Relaxed structures from a DFT study of the etch step (*Si)2(*SiF)SiF + HF(g) → (*Si)2SiF2 + *SiHF (HF breaking the Si-Si dimer bond) on Si(100)-(2×1), with one F on each dimer atom

They can include metastable forms and reference structures, such as a clean host or a free molecule. Learned potentials proposed many of the starting structures, and made any amorphous part.

A slab (F9H17Si56), relaxed in r2SCAN+rVV10 with the first 32 atoms held:
82
Lattice="10.8715 0 0 0 10.8715 0 0 0 25" pbc="T T F"
H 0.806 0.806 6.004
H 6.24 0.804 6
H 1.912 1.912 6.004
H 7.35 1.914 6
H 3.523 3.523 6.004
H 8.957 3.522 6
H 4.63 4.63 6.004
H 10.068 4.632 6
H 0.804 6.24 6
H 6.241 6.241 6.004
H 1.914 7.35 6
H 7.348 7.348 6.004
H 3.522 8.957 6
H 8.959 8.959 6.004
H 4.632 10.068 6
H 10.066 10.066 6.004
Si 0 0 6.927
Si 5.436 0 6.927
Si 2.718 2.718 6.927
Si 8.154 2.718 6.927
Si 0 5.436 6.927
Si 5.436 5.436 6.927
Si 2.718 8.154 6.927
Si 8.154 8.154 6.927
Si 4.077 1.359 8.286
Si 9.513 1.359 8.286
Si 1.359 4.077 8.286
Si 6.795 4.077 8.286
Si 4.077 6.795 8.286
Si 9.513 6.795 8.286
Si 1.359 9.513 8.286
Si 6.795 9.513 8.286
Si 8.134 0.022 9.642
Si 5.455 2.7 9.644
Si 10.85 2.738 9.642
Si 8.17 5.417 9.642
Si 2.7 5.455 9.644
Si 0.023 8.134 9.643
Si 5.415 8.173 9.643
Si 2.739 10.849 9.642
Si 1.359 1.356 10.925
Si 4.08 4.08 10.935
Si 6.792 6.794 10.932
Si 9.515 9.515 10.925
Si 6.794 1.36 11.07
Si 9.508 4.077 11.066
Si 1.364 6.796 11.071
Si 4.076 9.509 11.071
Si 2.718 2.713 12.249
Si 8.156 8.156 12.248
Si 0.001 0 12.256
Si 5.432 5.443 12.271
Si 8.148 2.722 12.464
Si 10.868 5.437 12.45
Si 2.725 8.149 12.472
Si 5.438 10.866 12.458
Si 9.565 1.303 13.723
Si 4.016 1.404 13.721
Si 1.409 4.017 13.707
Si 6.737 4.14 13.741
Si 9.454 6.852 13.714
Si 6.852 9.449 13.72
Si 1.301 9.566 13.727
Si 4.138 6.74 13.759
Si 2.207 0.504 14.928
Si 0.499 2.219 14.922
Si 4.911 3.221 14.91
Si 3.194 4.929 14.934
Si 7.668 5.94 14.949
Si 10.364 8.654 14.924
Si 8.653 10.368 14.923
Si 5.953 7.658 14.958
F 2.6 0.127 16.435
F 0.113 2.614 16.426
F 5.304 2.82 16.434
F 2.716 5.276 16.421
F 8.176 5.522 16.409
F 5.566 8.136 16.434
F 10.749 8.263 16.43
F 8.26 10.763 16.426
F 5.469 5.406 17.046
H 5.576 4.54 17.366

A slab (F9H17Si56), relaxed in r2SCAN+rVV10 with the first 32 atoms held:
82
Lattice="10.8715 0 0 0 10.8715 0 0 0 25" pbc="T T F"
H 0.806 0.806 6.004
H 6.24 0.804 6
H 1.912 1.912 6.004
H 7.35 1.914 6
H 3.523 3.523 6.004
H 8.957 3.522 6
H 4.63 4.63 6.004
H 10.068 4.632 6
H 0.804 6.24 6
H 6.241 6.241 6.004
H 1.914 7.35 6
H 7.348 7.348 6.004
H 3.522 8.957 6
H 8.959 8.959 6.004
H 4.632 10.068 6
H 10.066 10.066 6.004
Si 0 0 6.927
Si 5.436 0 6.927
Si 2.718 2.718 6.927
Si 8.154 2.718 6.927
Si 0 5.436 6.927
Si 5.436 5.436 6.927
Si 2.718 8.154 6.927
Si 8.154 8.154 6.927
Si 4.077 1.359 8.286
Si 9.513 1.359 8.286
Si 1.359 4.077 8.286
Si 6.795 4.077 8.286
Si 4.077 6.795 8.286
Si 9.513 6.795 8.286
Si 1.359 9.513 8.286
Si 6.795 9.513 8.286
Si 8.132 0.02 9.642
Si 5.454 2.698 9.644
Si 10.853 2.738 9.643
Si 8.177 5.415 9.642
Si 2.699 5.454 9.643
Si 0.02 8.131 9.643
Si 5.416 8.175 9.642
Si 2.737 10.855 9.642
Si 1.36 1.363 10.933
Si 4.074 4.074 10.935
Si 6.798 6.795 10.925
Si 9.511 9.511 10.925
Si 6.793 1.36 11.069
Si 9.517 4.077 11.07
Si 1.358 6.79 11.07
Si 4.077 9.517 11.066
Si 5.441 5.436 12.25
Si 10.87 10.869 12.248
Si 2.712 2.722 12.272
Si 8.154 8.153 12.256
Si 5.431 0.006 12.464
Si 8.157 2.716 12.457
Si 0.005 5.428 12.472
Si 2.718 8.156 12.451
Si 9.574 1.3 13.719
Si 4.014 1.416 13.742
Si 6.748 4.136 13.722
Si 4.137 6.743 13.708
Si 9.459 6.851 13.727
Si 6.85 9.459 13.723
Si 1.302 9.569 13.715
Si 1.414 4.016 13.76
Si 2.212 0.485 14.947
Si 4.935 3.239 14.916
Si 3.227 4.958 14.936
Si 7.65 5.945 14.928
Si 5.935 7.654 14.921
Si 10.371 8.66 14.925
Si 8.657 10.37 14.922
Si 0.494 2.2 14.955
F 0.016 2.587 16.431
F 5.343 2.842 16.435
F 2.876 5.438 16.422
F 8.027 5.554 16.435
F 5.542 8.04 16.427
F 10.762 8.277 16.43
F 8.264 10.763 16.426
F 2.63 10.854 16.411
F 2.736 2.696 17.013
H 3.583 2.54 17.362

A slab (F9H17Si56), relaxed in r2SCAN+rVV10 with the first 32 atoms held:
82
Lattice="10.8715 0 0 0 10.8715 0 0 0 25" pbc="T T F"
H 0.806 0.806 6.004
H 6.24 0.804 6
H 1.912 1.912 6.004
H 7.35 1.914 6
H 3.523 3.523 6.004
H 8.958 3.522 6
H 4.63 4.63 6.004
H 10.068 4.632 6
H 0.804 6.24 6
H 6.241 6.241 6.004
H 7.348 7.348 6.004
H 1.914 7.35 6
H 3.522 8.958 6
H 8.959 8.959 6.004
H 4.632 10.068 6
H 10.066 10.066 6.004
Si 0 0 6.927
Si 5.436 0 6.927
Si 2.718 2.718 6.927
Si 8.154 2.718 6.927
Si 0 5.436 6.927
Si 5.436 5.436 6.927
Si 2.718 8.154 6.927
Si 8.154 8.154 6.927
Si 4.077 1.359 8.286
Si 9.513 1.359 8.286
Si 1.359 4.077 8.286
Si 6.795 4.077 8.286
Si 4.077 6.795 8.286
Si 9.513 6.795 8.286
Si 1.359 9.513 8.286
Si 6.795 9.513 8.286
Si 8.135 0.019 9.647
Si 5.46 2.694 9.643
Si 10.865 2.731 9.643
Si 8.16 5.422 9.64
Si 2.694 5.46 9.641
Si 0.017 8.137 9.644
Si 5.423 8.16 9.643
Si 2.732 10.865 9.64
Si 4.076 4.077 10.92
Si 9.513 9.513 10.94
Si 1.376 1.372 10.962
Si 9.508 4.074 11.034
Si 6.782 6.778 10.962
Si 4.081 9.518 11.034
Si 6.796 1.358 11.075
Si 1.357 6.798 11.068
Si 0.006 0.004 12.27
Si 2.75 2.747 12.292
Si 5.407 5.403 12.291
Si 8.15 8.148 12.27
Si 8.172 2.728 12.444
Si 10.843 5.429 12.429
Si 2.725 8.183 12.429
Si 5.426 10.854 12.444
Si 9.562 1.301 13.733
Si 4.028 1.396 13.73
Si 1.366 4.014 13.706
Si 6.759 4.127 13.73
Si 4.14 6.788 13.706
Si 9.464 6.846 13.733
Si 6.854 9.464 13.733
Si 1.309 9.562 13.732
Si 2.215 0.495 14.938
Si 0.492 2.204 14.941
Si 7.659 5.939 14.938
Si 5.95 7.662 14.941
Si 10.371 8.655 14.928
Si 8.672 10.354 14.931
Si 2.638 5.517 14.974
Si 5.56 2.594 15.056
F 6.666 1.488 15.465
F 1.607 6.548 15.628
F 3.357 4.799 16.199
H 5.028 3.127 16.325
F 2.616 0.122 16.444
F 0.118 2.614 16.444
F 8.033 5.538 16.444
F 5.54 8.036 16.444
F 10.672 8.355 16.469
F 8.391 10.635 16.479
